Relaxed surfaces of MgCuSb (F-43m)

Miller indices refer to the conventional cell with roughly a = 6.2 Å. A slab's termination, or an adsorbate's site, needn't be the most stable one. Unless it was free, the lattice is the bulk crystal's, which may come from another functional.

A (110) slab with F added as an adsorbate (8 Cu, 1 F, 8 Mg and 8 Sb atoms), relaxed in r2SCAN with the first 12 atoms held:
25
Lattice="4.3742 6.186 0 -4.3742 6.186 0 0 0 20.8813" pbc="T T F"
Sb 0 3.096 5.832
Sb 0 9.282 5.832
Mg 0 6.174 5.972
Cu -2.187 7.864 6.035
Cu 2.187 7.864 6.035
Mg 0 12.36 5.972
Sb -2.187 6.121 8.039
Sb 2.187 6.121 8.039
Mg -2.187 3.098 8.099
Mg 2.187 3.098 8.099
Cu 0 4.577 8.153
Cu 0 10.763 8.153
Sb 0 9.199 10.182
Mg 0 6.168 10.262
Cu -2.197 7.691 10.3
Cu 2.197 7.691 10.3
Sb 0 3.009 10.404
Mg 0 12.247 10.474
Cu 0 4.687 12.345
Sb -2.019 6.333 12.611
Sb 2.019 6.333 12.611
Mg -1.681 9.409 12.565
Mg 1.681 9.409 12.565
Cu 0 11.801 12.995
F 0 9.488 13.557

A (110) slab (8 Cu, 8 Mg and 8 Sb atoms), relaxed in r2SCAN with the first 12 atoms held:
24
Lattice="4.3742 6.186 0 -4.3742 6.186 0 0 0 20.8813" pbc="T T F"
Sb 0 3.096 5.832
Sb 0 9.282 5.832
Mg 0 6.174 5.972
Cu -2.187 7.864 6.035
Cu 2.187 7.864 6.035
Mg 0 12.36 5.972
Sb -2.187 6.121 8.039
Sb 2.187 6.121 8.039
Mg -2.187 3.098 8.099
Mg 2.187 3.098 8.099
Cu 0 4.577 8.153
Cu 0 10.763 8.153
Cu -2.188 7.667 10.232
Cu 2.188 7.667 10.232
Mg 0 0.004 10.291
Sb 0 3.026 10.348
Mg 0 6.185 10.289
Sb 0 9.213 10.342
Cu 0 4.775 12.358
Mg -2.188 9.27 12.411
Mg 2.188 9.27 12.411
Cu 0 10.958 12.356
Sb -2.189 6.192 12.557
Sb 2.189 6.192 12.557
